Relaxed crystal structures

K2Ti2S5 (C2/c), relaxed in r2SCANh:
{"group": "C2/c", "cell": {"a": 10.428, "b": 7.461, "c": 11.789, "beta": 108.07}, "sites": [["K", "8f", 0.2132, 0.1613, 0.3121], ["Ti", "8f", 0.0959, 0.3481, 0.9414], ["S", "4e", 0, 0.7869, 0.25], ["S", "8f", 0.0166, 0.3743, 0.1076], ["S", "8f", 0.1935, 0.0565, 0.0348]]}

K12Ti11WS30 (P1), relaxed in r2SCANh:
{"group": "P1", "cell": {"a": 10.385, "b": 12.382, "c": 11.792, "alpha": 97.41, "beta": 108.09, "gamma": 65.13}, "sites": [["W", "1a", 0.3267, 0.5614, 0.9448], ["K", "1a", 0.1617, 0.1075, 0.3123], ["K", "1a", 0.4943, 0.4393, 0.3139], ["K", "1a", 0.8255, 0.7724, 0.3115], ["K", "1a", 0.8423, 0.8906, 0.6863], ["K", "1a", 0.5069, 0.561, 0.6854], ["K", "1a", 0.173, 0.2252, 0.6876], ["K", "1a", 0.7374, 0.1074, 0.1884], ["K", "1a", 0.0679, 0.4401, 0.1891], ["K", "1a", 0.3979, 0.778, 0.1904], ["K", "1a", 0.2613, 0.8959, 0.8113], ["K", "1a", 0.9337, 0.5574, 0.8136], ["K", "1a", 0.601, 0.2245, 0.8108], ["Ti", "1a", 0.977, 0.235, 0.9427], ["Ti", "1a", 0.6444, 0.8997, 0.9408], ["Ti", "1a", 0.0162, 0.7727, 0.0571], ["Ti", "1a", 0.6806, 0.4362, 0.0563], ["Ti", "1a", 0.3523, 0.1024, 0.0582], ["Ti", "1a", 0.7895, 0.2315, 0.5602], ["Ti", "1a", 0.1216, 0.5658, 0.5585], ["Ti", "1a", 0.4546, 0.899, 0.559], ["Ti", "1a", 0.212, 0.7685, 0.4417], ["Ti", "1a", 0.8788, 0.4341, 0.4416], ["Ti", "1a", 0.5463, 0.1014, 0.442], ["S", "1a", 0.7353, 0.5234, 0.2527], ["S", "1a", 0.0716, 0.8585, 0.2494], ["S", "1a", 0.4052, 0.1901, 0.2502], ["S", "1a", 0.2699, 0.4748, 0.7548], ["S", "1a", 0.9301, 0.1417, 0.7501], ["S", "1a", 0.5938, 0.8085, 0.7509], ["S", "1a", 0.8951, 0.2536, 0.1105], ["S", "1a", 0.2323, 0.5857, 0.1079], ["S", "1a", 0.559, 0.9176, 0.1078], ["S", "1a", 0.1071, 0.7436, 0.8897], ["S", "1a", 0.7688, 0.4141, 0.8872], ["S", "1a", 0.441, 0.0834, 0.8913], ["S", "1a", 0.8662, 0.247, 0.3964], ["S", "1a", 0.1881, 0.5859, 0.3904], ["S", "1a", 0.5275, 0.9161, 0.3939], ["S", "1a", 0.1479, 0.7478, 0.6103], ["S", "1a", 0.804, 0.4187, 0.6057], ["S", "1a", 0.4748, 0.083, 0.6079], ["S", "1a", 0.1739, 0.0384, 0.0343], ["S", "1a", 0.5062, 0.3664, 0.0328], ["S", "1a", 0.8419, 0.7047, 0.0354], ["S", "1a", 0.8262, 0.962, 0.9629], ["S", "1a", 0.4977, 0.6344, 0.9696], ["S", "1a", 0.1586, 0.2966, 0.9657], ["S", "1a", 0.7891, 0.0382, 0.4653], ["S", "1a", 0.1241, 0.3726, 0.4689], ["S", "1a", 0.4546, 0.7054, 0.4649], ["S", "1a", 0.2113, 0.9624, 0.5339], ["S", "1a", 0.8803, 0.629, 0.5368], ["S", "1a", 0.5454, 0.2944, 0.535]]}

K12PdTi11S30 (P1), relaxed in r2SCANh:
{"group": "P1", "cell": {"a": 10.46, "b": 12.344, "c": 11.764, "alpha": 97.48, "beta": 108.04, "gamma": 65.05}, "sites": [["Pd", "1a", 0.2952, 0.5505, 0.9423], ["K", "1a", 0.1533, 0.1086, 0.3095], ["K", "1a", 0.4976, 0.4394, 0.3111], ["K", "1a", 0.8212, 0.7774, 0.315], ["K", "1a", 0.8404, 0.8882, 0.6879], ["K", "1a", 0.5102, 0.5545, 0.6889], ["K", "1a", 0.1809, 0.2263, 0.6895], ["K", "1a", 0.7299, 0.1039, 0.1882], ["K", "1a", 0.0671, 0.4452, 0.184], ["K", "1a", 0.4038, 0.7726, 0.1849], ["K", "1a", 0.2672, 0.8858, 0.8177], ["K", "1a", 0.9276, 0.565, 0.8084], ["K", "1a", 0.6052, 0.2286, 0.8116], ["Ti", "1a", 0.9791, 0.2341, 0.94], ["Ti", "1a", 0.6433, 0.9002, 0.941], ["Ti", "1a", 0.0106, 0.7777, 0.0637], ["Ti", "1a", 0.6875, 0.4335, 0.0593], ["Ti", "1a", 0.3521, 0.1048, 0.0595], ["Ti", "1a", 0.7888, 0.232, 0.5567], ["Ti", "1a", 0.1253, 0.5633, 0.5568], ["Ti", "1a", 0.4522, 0.899, 0.5594], ["Ti", "1a", 0.2102, 0.7686, 0.4437], ["Ti", "1a", 0.8811, 0.4344, 0.4414], ["Ti", "1a", 0.5462, 0.1007, 0.4443], ["S", "1a", 0.7413, 0.5231, 0.2481], ["S", "1a", 0.06, 0.8654, 0.2584], ["S", "1a", 0.4063, 0.1911, 0.25], ["S", "1a", 0.2724, 0.4702, 0.7375], ["S", "1a", 0.9274, 0.1439, 0.7516], ["S", "1a", 0.5905, 0.8079, 0.7545], ["S", "1a", 0.8807, 0.2408, 0.0972], ["S", "1a", 0.2379, 0.6062, 0.1212], ["S", "1a", 0.5519, 0.9129, 0.1026], ["S", "1a", 0.0998, 0.7366, 0.8942], ["S", "1a", 0.7857, 0.427, 0.9019], ["S", "1a", 0.4508, 0.0894, 0.8985], ["S", "1a", 0.8533, 0.251, 0.3886], ["S", "1a", 0.1998, 0.5815, 0.3917], ["S", "1a", 0.515, 0.9209, 0.3896], ["S", "1a", 0.1358, 0.7521, 0.6066], ["S", "1a", 0.8145, 0.4133, 0.6096], ["S", "1a", 0.4858, 0.0793, 0.614], ["S", "1a", 0.1741, 0.0408, 0.0354], ["S", "1a", 0.5035, 0.372, 0.0301], ["S", "1a", 0.842, 0.7057, 0.041], ["S", "1a", 0.8278, 0.9609, 0.9627], ["S", "1a", 0.4783, 0.6131, 0.9599], ["S", "1a", 0.1614, 0.2962, 0.9643], ["S", "1a", 0.7874, 0.0355, 0.4674], ["S", "1a", 0.121, 0.369, 0.4605], ["S", "1a", 0.4536, 0.707, 0.4681], ["S", "1a", 0.2128, 0.9651, 0.539], ["S", "1a", 0.8807, 0.6259, 0.5339], ["S", "1a", 0.5474, 0.2959, 0.533]]}

K12Ti12TeS29 (C2), relaxed in r2SCANh:
{"group": "C2", "cell": {"a": 10.427, "b": 22.431, "c": 11.876, "beta": 107.55}, "sites": [["Te", "2a", 0, 0.2734, 0], ["K", "4c", 0.2118, 0.0548, 0.0623], ["K", "4c", 0.2228, 0.3926, 0.0692], ["K", "4c", 0.2065, 0.7185, 0.0587], ["K", "4c", 0.786, 0.2801, 0.4349], ["K", "4c", 0.79, 0.6114, 0.4429], ["K", "4c", 0.7881, 0.9467, 0.4394], ["Ti", "4c", 0.0942, 0.1145, 0.6906], ["Ti", "4c", 0.096, 0.4489, 0.6923], ["Ti", "4c", 0.0937, 0.783, 0.6892], ["Ti", "4c", 0.8953, 0.2148, 0.7916], ["Ti", "4c", 0.9046, 0.5503, 0.8089], ["Ti", "4c", 0.9035, 0.884, 0.8089], ["S", "2a", 0, 0.5949, 0], ["S", "2a", 0, 0.9286, 0], ["S", "2b", 0, 0.0687, 0.5], ["S", "2b", 0, 0.4059, 0.5], ["S", "2b", 0, 0.7386, 0.5], ["S", "4c", 0.0177, 0.1266, 0.8571], ["S", "4c", 0.0177, 0.4586, 0.8587], ["S", "4c", 0.016, 0.7919, 0.8562], ["S", "4c", 0.9747, 0.2046, 0.6302], ["S", "4c", 0.9832, 0.5414, 0.6439], ["S", "4c", 0.9822, 0.8757, 0.6428], ["S", "4c", 0.193, 0.0187, 0.7841], ["S", "4c", 0.1929, 0.3527, 0.7849], ["S", "4c", 0.1863, 0.6844, 0.7764], ["S", "4c", 0.8032, 0.3143, 0.7094], ["S", "4c", 0.8036, 0.6475, 0.7155], ["S", "4c", 0.8059, 0.9813, 0.7167]]}

K12Ti11RuS30 (P1), relaxed in r2SCANh:
{"group": "P1", "cell": {"a": 10.369, "b": 12.411, "c": 11.734, "alpha": 97.48, "beta": 108.11, "gamma": 65.18}, "sites": [["Ru", "1a", 0.3243, 0.5594, 0.945], ["K", "1a", 0.1648, 0.1071, 0.3136], ["K", "1a", 0.4904, 0.4395, 0.3109], ["K", "1a", 0.825, 0.7722, 0.3102], ["K", "1a", 0.8485, 0.8884, 0.6882], ["K", "1a", 0.5054, 0.5613, 0.6872], ["K", "1a", 0.1724, 0.2226, 0.6877], ["K", "1a", 0.7393, 0.1085, 0.1876], ["K", "1a", 0.0657, 0.4401, 0.19], ["K", "1a", 0.3938, 0.7783, 0.1863], ["K", "1a", 0.2661, 0.8947, 0.8139], ["K", "1a", 0.9396, 0.5559, 0.817], ["K", "1a", 0.5996, 0.225, 0.8088], ["Ti", "1a", 0.9769, 0.2362, 0.9439], ["Ti", "1a", 0.6445, 0.8998, 0.9395], ["Ti", "1a", 0.0144, 0.7768, 0.0547], ["Ti", "1a", 0.6771, 0.4352, 0.0568], ["Ti", "1a", 0.3523, 0.1028, 0.0578], ["Ti", "1a", 0.7895, 0.2317, 0.5607], ["Ti", "1a", 0.1203, 0.5675, 0.5614], ["Ti", "1a", 0.4559, 0.898, 0.558], ["Ti", "1a", 0.2141, 0.7672, 0.4425], ["Ti", "1a", 0.8782, 0.4343, 0.4441], ["Ti", "1a", 0.5477, 0.1, 0.4416], ["S", "1a", 0.7324, 0.523, 0.2546], ["S", "1a", 0.0755, 0.8568, 0.2486], ["S", "1a", 0.4059, 0.1901, 0.2502], ["S", "1a", 0.2681, 0.4751, 0.7608], ["S", "1a", 0.93, 0.142, 0.7501], ["S", "1a", 0.5948, 0.8074, 0.7502], ["S", "1a", 0.899, 0.2572, 0.1147], ["S", "1a", 0.2266, 0.5822, 0.0964], ["S", "1a", 0.5572, 0.9172, 0.1062], ["S", "1a", 0.1184, 0.7452, 0.8958], ["S", "1a", 0.7661, 0.4136, 0.8872], ["S", "1a", 0.4421, 0.0836, 0.8908], ["S", "1a", 0.8708, 0.2462, 0.3987], ["S", "1a", 0.1854, 0.5871, 0.3896], ["S", "1a", 0.5278, 0.9153, 0.3919], ["S", "1a", 0.1533, 0.7461, 0.6138], ["S", "1a", 0.8017, 0.4199, 0.607], ["S", "1a", 0.475, 0.0818, 0.6073], ["S", "1a", 0.1726, 0.0402, 0.0342], ["S", "1a", 0.5111, 0.3621, 0.0331], ["S", "1a", 0.8411, 0.7066, 0.0342], ["S", "1a", 0.8263, 0.963, 0.9598], ["S", "1a", 0.4932, 0.6299, 0.9714], ["S", "1a", 0.1585, 0.2969, 0.9656], ["S", "1a", 0.7906, 0.038, 0.4652], ["S", "1a", 0.1255, 0.3745, 0.4744], ["S", "1a", 0.4561, 0.704, 0.4644], ["S", "1a", 0.2124, 0.9608, 0.5337], ["S", "1a", 0.8791, 0.6309, 0.5383], ["S", "1a", 0.5449, 0.2937, 0.534]]}

K12PbTi11S30 (P1), relaxed in r2SCANh:
{"group": "P1", "cell": {"a": 10.497, "b": 12.386, "c": 11.779, "alpha": 97.19, "beta": 108.02, "gamma": 65.89}, "sites": [["Pb", "1a", 0.3009, 0.5773, 0.9264], ["K", "1a", 0.1685, 0.1046, 0.3149], ["K", "1a", 0.4884, 0.4438, 0.311], ["K", "1a", 0.8191, 0.7724, 0.3088], ["K", "1a", 0.8348, 0.8899, 0.6774], ["K", "1a", 0.5131, 0.5584, 0.6905], ["K", "1a", 0.1694, 0.2216, 0.6845], ["K", "1a", 0.7424, 0.1092, 0.1925], ["K", "1a", 0.0701, 0.4377, 0.1884], ["K", "1a", 0.3951, 0.7761, 0.1838], ["K", "1a", 0.2652, 0.8979, 0.812], ["K", "1a", 0.9313, 0.5593, 0.8147], ["K", "1a", 0.6021, 0.2221, 0.8103], ["Ti", "1a", 0.9844, 0.2324, 0.9435], ["Ti", "1a", 0.6405, 0.9024, 0.9417], ["Ti", "1a", 0.0062, 0.7803, 0.0625], ["Ti", "1a", 0.6948, 0.4279, 0.0613], ["Ti", "1a", 0.3538, 0.1046, 0.0566], ["Ti", "1a", 0.7904, 0.2312, 0.5606], ["Ti", "1a", 0.1194, 0.5652, 0.5525], ["Ti", "1a", 0.4527, 0.9009, 0.559], ["Ti", "1a", 0.2115, 0.7694, 0.4469], ["Ti", "1a", 0.8818, 0.4315, 0.4427], ["Ti", "1a", 0.5451, 0.1024, 0.4395], ["S", "1a", 0.7411, 0.5195, 0.2556], ["S", "1a", 0.0667, 0.862, 0.253], ["S", "1a", 0.405, 0.1912, 0.2501], ["S", "1a", 0.2638, 0.4554, 0.7376], ["S", "1a", 0.9306, 0.142, 0.7491], ["S", "1a", 0.5938, 0.8124, 0.7484], ["S", "1a", 0.9103, 0.2533, 0.1162], ["S", "1a", 0.2128, 0.5905, 0.1071], ["S", "1a", 0.5569, 0.9232, 0.1095], ["S", "1a", 0.085, 0.78, 0.8936], ["S", "1a", 0.7764, 0.4071, 0.889], ["S", "1a", 0.439, 0.083, 0.8878], ["S", "1a", 0.8788, 0.2418, 0.4027], ["S", "1a", 0.1735, 0.5936, 0.383], ["S", "1a", 0.5294, 0.9141, 0.3954], ["S", "1a", 0.1645, 0.7369, 0.6213], ["S", "1a", 0.7993, 0.4209, 0.6032], ["S", "1a", 0.4645, 0.0875, 0.6018], ["S", "1a", 0.178, 0.0395, 0.0346], ["S", "1a", 0.5324, 0.3541, 0.045], ["S", "1a", 0.8323, 0.7108, 0.0347], ["S", "1a", 0.8197, 0.9667, 0.9655], ["S", "1a", 0.5161, 0.6286, 0.9698], ["S", "1a", 0.1614, 0.2967, 0.9634], ["S", "1a", 0.7849, 0.04, 0.4634], ["S", "1a", 0.1244, 0.3725, 0.4683], ["S", "1a", 0.4475, 0.7064, 0.4637], ["S", "1a", 0.2118, 0.9603, 0.5358], ["S", "1a", 0.883, 0.628, 0.5358], ["S", "1a", 0.5489, 0.2927, 0.5338]]}

K16PdTi15S40 (P1), relaxed in r2SCANh:
{"group": "P1", "cell": {"a": 10.449, "b": 14.931, "c": 11.768, "alpha": 89.97, "beta": 108.02, "gamma": 90.07}, "sites": [["Pd", "1a", 0.5686, 0.4119, 0.9422], ["K", "1a", 0.212, 0.0845, 0.3094], ["K", "1a", 0.2105, 0.5853, 0.3161], ["K", "1a", 0.7155, 0.3269, 0.3103], ["K", "1a", 0.7068, 0.8277, 0.3109], ["K", "1a", 0.7893, 0.9147, 0.6905], ["K", "1a", 0.7864, 0.4139, 0.6882], ["K", "1a", 0.287, 0.6692, 0.689], ["K", "1a", 0.2936, 0.1738, 0.6894], ["K", "1a", 0.7869, 0.0739, 0.1907], ["K", "1a", 0.7923, 0.577, 0.1871], ["K", "1a", 0.2888, 0.3364, 0.1844], ["K", "1a", 0.2817, 0.8338, 0.1846], ["K", "1a", 0.2158, 0.9252, 0.811], ["K", "1a", 0.2074, 0.4255, 0.8076], ["K", "1a", 0.7106, 0.6609, 0.819], ["K", "1a", 0.7184, 0.1674, 0.8129], ["Ti", "1a", 0.0984, 0.1769, 0.9411], ["Ti", "1a", 0.0946, 0.6759, 0.9421], ["Ti", "1a", 0.5939, 0.9231, 0.9402], ["Ti", "1a", 0.9016, 0.8265, 0.0598], ["Ti", "1a", 0.9028, 0.3243, 0.059], ["Ti", "1a", 0.4007, 0.5838, 0.0644], ["Ti", "1a", 0.407, 0.0788, 0.0587], ["Ti", "1a", 0.9064, 0.173, 0.557], ["Ti", "1a", 0.9025, 0.6739, 0.5605], ["Ti", "1a", 0.406, 0.4227, 0.5569], ["Ti", "1a", 0.4028, 0.9251, 0.5574], ["Ti", "1a", 0.0945, 0.8268, 0.4445], ["Ti", "1a", 0.0969, 0.3264, 0.4404], ["Ti", "1a", 0.5952, 0.5759, 0.4446], ["Ti", "1a", 0.5983, 0.0743, 0.4429], ["S", "1a", -0.0001, 0.3928, 0.2473], ["S", "1a", -0.0016, 0.8926, 0.2486], ["S", "1a", 0.4936, 0.6485, 0.26], ["S", "1a", 0.5046, 0.1431, 0.2518], ["S", "1a", -0.004, 0.6067, 0.7565], ["S", "1a", 0.0024, 0.1089, 0.7529], ["S", "1a", 0.5069, 0.3526, 0.737], ["S", "1a", 0.4968, 0.8562, 0.7485], ["S", "1a", 0.0011, 0.1803, 0.0969], ["S", "1a", 0.0053, 0.683, 0.1013], ["S", "1a", 0.5417, 0.4547, 0.1218], ["S", "1a", 0.5157, 0.9379, 0.1067], ["S", "1a", 0.9988, 0.8187, 0.9023], ["S", "1a", 0.9994, 0.321, 0.9027], ["S", "1a", 0.4666, 0.5516, 0.8939], ["S", "1a", 0.4856, 0.0631, 0.8919], ["S", "1a", 0.9791, 0.1882, 0.3882], ["S", "1a", 0.9741, 0.6917, 0.3898], ["S", "1a", 0.4935, 0.4351, 0.3938], ["S", "1a", 0.4809, 0.9373, 0.391], ["S", "1a", 0.0267, 0.8091, 0.6157], ["S", "1a", 0.021, 0.31, 0.6091], ["S", "1a", 0.5095, 0.5648, 0.6057], ["S", "1a", 0.5188, 0.062, 0.6088], ["S", "1a", 0.1973, 0.0321, 0.0362], ["S", "1a", 0.1959, 0.5304, 0.0425], ["S", "1a", 0.688, 0.2777, 0.0294], ["S", "1a", 0.6905, 0.7778, 0.0343], ["S", "1a", 0.8048, 0.9693, 0.9627], ["S", "1a", 0.7829, 0.4586, 0.959], ["S", "1a", 0.3103, 0.7217, 0.9644], ["S", "1a", 0.3118, 0.2242, 0.9667], ["S", "1a", 0.8084, 0.0251, 0.4686], ["S", "1a", 0.8089, 0.53, 0.4701], ["S", "1a", 0.3045, 0.2778, 0.4592], ["S", "1a", 0.3026, 0.7788, 0.4648], ["S", "1a", 0.1925, 0.974, 0.5323], ["S", "1a", 0.1924, 0.47, 0.533], ["S", "1a", 0.6961, 0.7229, 0.5413], ["S", "1a", 0.6969, 0.2199, 0.5346]]}

K12Ti12PoS29 (P1), relaxed in r2SCANh:
{"group": "P1", "cell": {"a": 10.467, "b": 12.439, "c": 11.826, "alpha": 97.18, "beta": 108.09, "gamma": 65.44}, "sites": [["Po", "1a", 0.5021, 0.6562, 0.9607], ["K", "1a", 0.1661, 0.1126, 0.3188], ["K", "1a", 0.4952, 0.441, 0.3103], ["K", "1a", 0.8302, 0.7695, 0.3123], ["K", "1a", 0.8345, 0.8915, 0.6832], ["K", "1a", 0.5058, 0.5451, 0.6718], ["K", "1a", 0.171, 0.2313, 0.6892], ["K", "1a", 0.7403, 0.1056, 0.1919], ["K", "1a", 0.0721, 0.4396, 0.1907], ["K", "1a", 0.3874, 0.7901, 0.2], ["K", "1a", 0.2395, 0.9112, 0.796], ["K", "1a", 0.9242, 0.561, 0.8096], ["K", "1a", 0.5966, 0.2234, 0.8108], ["Ti", "1a", 0.3002, 0.5694, 0.94], ["Ti", "1a", 0.9832, 0.2292, 0.943], ["Ti", "1a", 0.6446, 0.9006, 0.9435], ["Ti", "1a", 0.0175, 0.7688, 0.057], ["Ti", "1a", 0.6989, 0.4233, 0.0618], ["Ti", "1a", 0.3564, 0.1007, 0.0584], ["Ti", "1a", 0.7906, 0.2301, 0.559], ["Ti", "1a", 0.1196, 0.5655, 0.5588], ["Ti", "1a", 0.454, 0.9005, 0.5595], ["Ti", "1a", 0.211, 0.7684, 0.4414], ["Ti", "1a", 0.8822, 0.4322, 0.4417], ["Ti", "1a", 0.5469, 0.1017, 0.4407], ["S", "1a", 0.7457, 0.5173, 0.2505], ["S", "1a", 0.0689, 0.8555, 0.2491], ["S", "1a", 0.4053, 0.1904, 0.2513], ["S", "1a", 0.2559, 0.4777, 0.7503], ["S", "1a", 0.9294, 0.1422, 0.7513], ["S", "1a", 0.596, 0.8151, 0.748], ["S", "1a", 0.9018, 0.2429, 0.1111], ["S", "1a", 0.2218, 0.5862, 0.1087], ["S", "1a", 0.5682, 0.926, 0.1165], ["S", "1a", 0.1001, 0.7512, 0.8886], ["S", "1a", 0.7771, 0.408, 0.8905], ["S", "1a", 0.4364, 0.0796, 0.8881], ["S", "1a", 0.8648, 0.2474, 0.3953], ["S", "1a", 0.1985, 0.5811, 0.3964], ["S", "1a", 0.5408, 0.9124, 0.4013], ["S", "1a", 0.1353, 0.751, 0.604], ["S", "1a", 0.8091, 0.4146, 0.6066], ["S", "1a", 0.4608, 0.0902, 0.5995], ["S", "1a", 0.1813, 0.0345, 0.0351], ["S", "1a", 0.5076, 0.376, 0.033], ["S", "1a", 0.8391, 0.706, 0.0333], ["S", "1a", 0.823, 0.9628, 0.9651], ["S", "1a", 0.1606, 0.2941, 0.9675], ["S", "1a", 0.7895, 0.0398, 0.467], ["S", "1a", 0.1229, 0.3727, 0.4662], ["S", "1a", 0.4523, 0.7079, 0.466], ["S", "1a", 0.2107, 0.961, 0.5304], ["S", "1a", 0.8788, 0.6255, 0.5334], ["S", "1a", 0.5489, 0.2929, 0.5339]]}

K16Ti15OsS40 (P1), relaxed in r2SCANh:
{"group": "P1", "cell": {"a": 10.358, "b": 15.01, "c": 11.755, "alpha": 90.04, "beta": 108.12, "gamma": 89.74}, "sites": [["Os", "1a", 0.6093, 0.4179, 0.9479], ["K", "1a", 0.2153, 0.0778, 0.3107], ["K", "1a", 0.2065, 0.5786, 0.309], ["K", "1a", 0.7092, 0.3291, 0.313], ["K", "1a", 0.7163, 0.8326, 0.3121], ["K", "1a", 0.7905, 0.9204, 0.6866], ["K", "1a", 0.7857, 0.4218, 0.6872], ["K", "1a", 0.2954, 0.6656, 0.6898], ["K", "1a", 0.2801, 0.1674, 0.6867], ["K", "1a", 0.7933, 0.0834, 0.1892], ["K", "1a", 0.7805, 0.5835, 0.187], ["K", "1a", 0.2845, 0.329, 0.192], ["K", "1a", 0.2903, 0.8299, 0.185], ["K", "1a", 0.2149, 0.9206, 0.81], ["K", "1a", 0.2161, 0.4162, 0.8177], ["K", "1a", 0.7137, 0.6739, 0.8137], ["K", "1a", 0.7093, 0.1666, 0.8088], ["Ti", "1a", 0.0918, 0.1773, 0.9447], ["Ti", "1a", 0.0943, 0.6743, 0.9382], ["Ti", "1a", 0.5968, 0.9257, 0.9417], ["Ti", "1a", 0.9052, 0.8273, 0.0584], ["Ti", "1a", 0.8885, 0.3289, 0.0533], ["Ti", "1a", 0.4034, 0.583, 0.0556], ["Ti", "1a", 0.4018, 0.0775, 0.0561], ["Ti", "1a", 0.9039, 0.1739, 0.5614], ["Ti", "1a", 0.9042, 0.6742, 0.557], ["Ti", "1a", 0.4034, 0.4264, 0.562], ["Ti", "1a", 0.4061, 0.923, 0.5577], ["Ti", "1a", 0.0994, 0.8239, 0.4421], ["Ti", "1a", 0.0941, 0.3262, 0.4441], ["Ti", "1a", 0.5965, 0.5763, 0.4436], ["Ti", "1a", 0.595, 0.0765, 0.44], ["S", "1a", 0.9915, 0.3914, 0.2554], ["S", "1a", 0.0041, 0.892, 0.249], ["S", "1a", 0.5035, 0.6429, 0.2487], ["S", "1a", 0.4969, 0.1436, 0.2502], ["S", "1a", -0.0038, 0.606, 0.7507], ["S", "1a", -0.0005, 0.1065, 0.7493], ["S", "1a", 0.5085, 0.356, 0.7643], ["S", "1a", 0.5034, 0.8569, 0.7493], ["S", "1a", 0.0249, 0.1941, 0.1141], ["S", "1a", 0.0109, 0.6856, 0.1022], ["S", "1a", 0.5196, 0.4351, 0.0978], ["S", "1a", 0.5205, 0.9411, 0.1096], ["S", "1a", 0.9905, 0.8153, 0.8942], ["S", "1a", 0.9671, 0.3088, 0.8845], ["S", "1a", 0.4947, 0.5581, 0.8979], ["S", "1a", 0.4776, 0.0613, 0.8879], ["S", "1a", 0.9974, 0.1838, 0.4019], ["S", "1a", 0.9793, 0.6885, 0.3886], ["S", "1a", 0.4754, 0.4427, 0.3891], ["S", "1a", 0.4869, 0.9358, 0.3926], ["S", "1a", 0.0227, 0.8089, 0.6106], ["S", "1a", 0.0082, 0.3165, 0.6054], ["S", "1a", 0.5301, 0.559, 0.6166], ["S", "1a", 0.5105, 0.0628, 0.6042], ["S", "1a", 0.1916, 0.029, 0.0322], ["S", "1a", 0.1955, 0.5295, 0.0347], ["S", "1a", 0.6878, 0.2703, 0.0316], ["S", "1a", 0.6928, 0.7814, 0.0351], ["S", "1a", 0.8084, 0.9728, 0.9647], ["S", "1a", 0.8118, 0.475, 0.9728], ["S", "1a", 0.3089, 0.7211, 0.9587], ["S", "1a", 0.3039, 0.2236, 0.9662], ["S", "1a", 0.808, 0.0302, 0.4634], ["S", "1a", 0.8069, 0.5285, 0.465], ["S", "1a", 0.3136, 0.2824, 0.4764], ["S", "1a", 0.3098, 0.7756, 0.4646], ["S", "1a", 0.1919, 0.9684, 0.5326], ["S", "1a", 0.1947, 0.4747, 0.54], ["S", "1a", 0.693, 0.7227, 0.5332], ["S", "1a", 0.6897, 0.2206, 0.535]]}

K16PdTi15S40 (P1), relaxed in r2SCANh:
{"group": "P1", "cell": {"a": 10.587, "b": 15.063, "c": 11.738, "alpha": 90.16, "beta": 107.79, "gamma": 91.35}, "sites": [["Pd", "1a", 0.5369, 0.4253, 0.9268], ["K", "1a", 0.2087, 0.0889, 0.3095], ["K", "1a", 0.208, 0.5892, 0.3158], ["K", "1a", 0.7183, 0.3278, 0.2992], ["K", "1a", 0.7015, 0.823, 0.3096], ["K", "1a", 0.789, 0.909, 0.6925], ["K", "1a", 0.8024, 0.4052, 0.6889], ["K", "1a", 0.2796, 0.6776, 0.6901], ["K", "1a", 0.3175, 0.1776, 0.7001], ["K", "1a", 0.7919, 0.0576, 0.2], ["K", "1a", 0.7873, 0.5724, 0.1831], ["K", "1a", 0.3092, 0.3412, 0.1825], ["K", "1a", 0.2751, 0.8357, 0.1879], ["K", "1a", 0.2173, 0.925, 0.8149], ["K", "1a", 0.2095, 0.4364, 0.7993], ["K", "1a", 0.7014, 0.6547, 0.8124], ["K", "1a", 0.7386, 0.1588, 0.8193], ["Ti", "1a", 0.1142, 0.164, 0.9456], ["Ti", "1a", 0.092, 0.6756, 0.9438], ["Ti", "1a", 0.5957, 0.9193, 0.9413], ["Ti", "1a", 0.898, 0.8225, 0.0586], ["Ti", "1a", 0.9457, 0.3137, 0.0638], ["Ti", "1a", 0.3938, 0.586, 0.0626], ["Ti", "1a", 0.4186, 0.0741, 0.0668], ["Ti", "1a", 0.916, 0.171, 0.5552], ["Ti", "1a", 0.9014, 0.6732, 0.5604], ["Ti", "1a", 0.406, 0.4275, 0.5507], ["Ti", "1a", 0.4013, 0.9273, 0.557], ["Ti", "1a", 0.0913, 0.8275, 0.4442], ["Ti", "1a", 0.1094, 0.3228, 0.444], ["Ti", "1a", 0.5931, 0.5774, 0.4421], ["Ti", "1a", 0.6067, 0.0718, 0.4488], ["S", "1a", 0.0319, 0.3848, 0.2461], ["S", "1a", 0.9955, 0.8907, 0.2489], ["S", "1a", 0.491, 0.6486, 0.2626], ["S", "1a", 0.5221, 0.1399, 0.256], ["S", "1a", 0.9937, 0.6073, 0.755], ["S", "1a", 0.0143, 0.1054, 0.7564], ["S", "1a", 0.5047, 0.3681, 0.7287], ["S", "1a", 0.4914, 0.8589, 0.748], ["S", "1a", -0.018, 0.1629, 0.0807], ["S", "1a", -0.0026, 0.6809, 0.1002], ["S", "1a", 0.5255, 0.4596, 0.1143], ["S", "1a", 0.5103, 0.9301, 0.104], ["S", "1a", 0.9953, 0.816, 0.9025], ["S", "1a", 0.0486, 0.316, 0.9201], ["S", "1a", 0.4548, 0.564, 0.8903], ["S", "1a", 0.5098, 0.0649, 0.9066], ["S", "1a", 0.9698, 0.1915, 0.3793], ["S", "1a", 0.9733, 0.692, 0.3889], ["S", "1a", 0.5141, 0.4299, 0.4035], ["S", "1a", 0.4825, 0.9385, 0.3916], ["S", "1a", 0.0256, 0.8108, 0.6155], ["S", "1a", 0.045, 0.2996, 0.6196], ["S", "1a", 0.4821, 0.5774, 0.5847], ["S", "1a", 0.5269, 0.0621, 0.6134], ["S", "1a", 0.2063, 0.0282, 0.0465], ["S", "1a", 0.1882, 0.5337, 0.0396], ["S", "1a", 0.7111, 0.3119, 0.0038], ["S", "1a", 0.6873, 0.7743, 0.0314], ["S", "1a", 0.8065, 0.9627, 0.9633], ["S", "1a", 0.8062, 0.4314, 0.9718], ["S", "1a", 0.3034, 0.7262, 0.9703], ["S", "1a", 0.3278, 0.2125, 0.9743], ["S", "1a", 0.8126, 0.0219, 0.4765], ["S", "1a", 0.8078, 0.5323, 0.4699], ["S", "1a", 0.3097, 0.2761, 0.4585], ["S", "1a", 0.2977, 0.7833, 0.4641], ["S", "1a", 0.1968, 0.9767, 0.5328], ["S", "1a", 0.1885, 0.4668, 0.5252], ["S", "1a", 0.6995, 0.7215, 0.5438], ["S", "1a", 0.7126, 0.2187, 0.5372]]}
